Relaxed surfaces of ZrCu2As2 (P-3m1)

Miller indices refer to the conventional cell with roughly a = 3.9 Å, c = 6.4 Å. A slab's termination, or an adsorbate's site, needn't be the most stable one. Unless it was free, the lattice is the bulk crystal's, which may come from another functional.

A (01-11) slab (6 As, 6 Cu and 3 Zr atoms), relaxed in RPBE:
15
Lattice="4.013 0 0 -2.0065 7.2962 0 0 0 23.002" pbc="T T F"
As 0 5.582 7.905
Cu 2.007 4.376 8.357
As 2.006 1.937 8.584
Zr 0.001 0.031 8.711
Cu 0 3.078 9.347
Cu 0.003 5.797 10.383
As 2.008 6.955 11.309
Zr 2.006 1.655 11.501
As -0.002 3.652 11.693
Cu 2.004 4.81 12.619
Cu 0 0.233 13.655
Zr -0.001 3.28 14.291
As 2.007 1.374 14.418
Cu 0 6.231 14.645
As 2.006 5.025 15.097

A (01-11) slab with H added as an adsorbate (12 As, 12 Cu, 1 H and 6 Zr atoms), relaxed in RPBE with the first 16 atoms held:
31
Lattice="2.0065 7.2962 0 -8.026 0 0 0 0 23.002" pbc="T T F"
As -4.013 5.582 6.655
As 0 5.582 6.655
Cu -6.019 4.376 7.107
Cu -2.006 4.376 7.107
As -6.02 1.937 7.334
As -2.007 1.937 7.334
Zr -4.012 0.031 7.461
Zr 0.001 0.031 7.461
Cu -4.013 3.078 8.097
Cu 0 3.078 8.097
Cu -4.01 5.797 9.133
Cu 0.003 5.797 9.133
As -6.018 6.955 10.059
As -2.005 6.955 10.059
Zr -6.019 1.655 10.251
Zr -2.006 1.655 10.251
As -4.008 3.649 10.449
As 0.002 3.599 10.431
Cu -6.052 4.763 11.36
Cu -1.965 4.764 11.365
Cu -4.009 0.199 12.392
Cu -0.002 0.212 12.434
As -5.993 1.361 13.144
As -2.03 1.359 13.15
Zr -4.008 3.265 13.057
Zr 0.009 3.285 13.233
Cu -4.006 6.246 13.43
Cu -0.004 6.247 13.474
As -2.02 5.044 13.841
As -6.003 5.061 13.828
H 0.001 2.652 15.002

A (01-11) slab with H added as an adsorbate (12 As, 12 Cu, 1 H and 6 Zr atoms), relaxed in RPBE with the first 16 atoms held:
31
Lattice="2.0065 7.2962 0 -8.026 0 0 0 0 23.002" pbc="T T F"
As -4.013 5.582 6.655
As 0 5.582 6.655
Cu -6.019 4.376 7.107
Cu -2.006 4.376 7.107
As -6.02 1.937 7.334
As -2.007 1.937 7.334
Zr -4.012 0.031 7.461
Zr 0.001 0.031 7.461
Cu -4.013 3.078 8.097
Cu 0 3.078 8.097
Cu -4.01 5.797 9.133
Cu 0.003 5.797 9.133
As -6.018 6.955 10.059
As -2.005 6.955 10.059
Zr -6.019 1.655 10.251
Zr -2.006 1.655 10.251
As -4.054 3.678 10.474
As 0.043 3.684 10.473
Cu -2.006 4.818 11.38
Cu -6.017 4.93 11.589
Cu 0.021 0.287 12.323
Cu -4.041 0.15 12.413
Zr -3.882 3.124 13.035
Zr -0.143 3.142 13.04
Cu 0.061 6.026 13.133
As -2.011 1.205 13.197
As -6.02 1.312 13.192
Cu -4.082 6.067 13.172
As -2.017 4.991 13.887
As -6.019 4.625 14.116
H -6.015 5.873 15.011

A (01-11) slab with CO added as an adsorbate (12 As, 1 C, 12 Cu, 1 O and 6 Zr atoms), relaxed in RPBE with the first 16 atoms held:
32
Lattice="2.0065 7.2962 0 -8.026 0 0 0 0 23.002" pbc="T T F"
As -4.013 5.582 6.655
As 0 5.582 6.655
Cu -6.019 4.376 7.107
Cu -2.006 4.376 7.107
As -6.02 1.937 7.334
As -2.007 1.937 7.334
Zr -4.012 0.031 7.461
Zr 0.001 0.031 7.461
Cu -4.013 3.078 8.097
Cu 0 3.078 8.097
Cu -4.01 5.797 9.133
Cu 0.003 5.797 9.133
As -6.018 6.955 10.059
As -2.005 6.955 10.059
Zr -6.019 1.655 10.251
Zr -2.006 1.655 10.251
As 0.002 3.635 10.417
As -4.013 3.666 10.453
Cu -6.057 4.787 11.394
Cu -1.965 4.784 11.393
Cu -4.019 0.19 12.395
Cu 0.006 0.207 12.405
Zr -4.011 3.265 13.043
Zr -0.003 3.244 13.12
As -6.003 1.345 13.166
As -2.023 1.339 13.152
Cu 0.001 6.2 13.372
Cu -4.012 6.224 13.468
As -6.016 5.01 13.87
As -2.008 5.007 13.874
C -0.011 2.75 15.411
O -0.017 2.492 16.53

A (01-11) slab with CO added as an adsorbate (12 As, 1 C, 12 Cu, 1 O and 6 Zr atoms), relaxed in RPBE with the first 16 atoms held:
32
Lattice="2.0065 7.2962 0 -8.026 0 0 0 0 23.002" pbc="T T F"
As -4.013 5.582 6.655
As 0 5.582 6.655
Cu -6.019 4.376 7.107
Cu -2.006 4.376 7.107
As -6.02 1.937 7.334
As -2.007 1.937 7.334
Zr -4.012 0.031 7.461
Zr 0.001 0.031 7.461
Cu -4.013 3.078 8.097
Cu 0 3.078 8.097
Cu -4.01 5.797 9.133
Cu 0.003 5.797 9.133
As -6.018 6.955 10.059
As -2.005 6.955 10.059
Zr -6.019 1.655 10.251
Zr -2.006 1.655 10.251
As -4.012 3.633 10.428
As 0.002 3.646 10.426
Cu -6.007 4.785 11.301
Cu -2.013 4.783 11.297
Cu -3.959 0.164 12.458
Cu -0.052 0.168 12.462
Zr -4.012 3.304 13.038
Zr 0 3.315 13.013
As -6.018 1.396 13.128
As -2.006 1.409 13.141
Cu -4.013 6.271 13.436
As -6.037 5.072 13.746
As -1.983 5.08 13.74
Cu 0.007 6.401 14.318
C -0.001 6.864 16.133
O -0.008 7.165 17.243
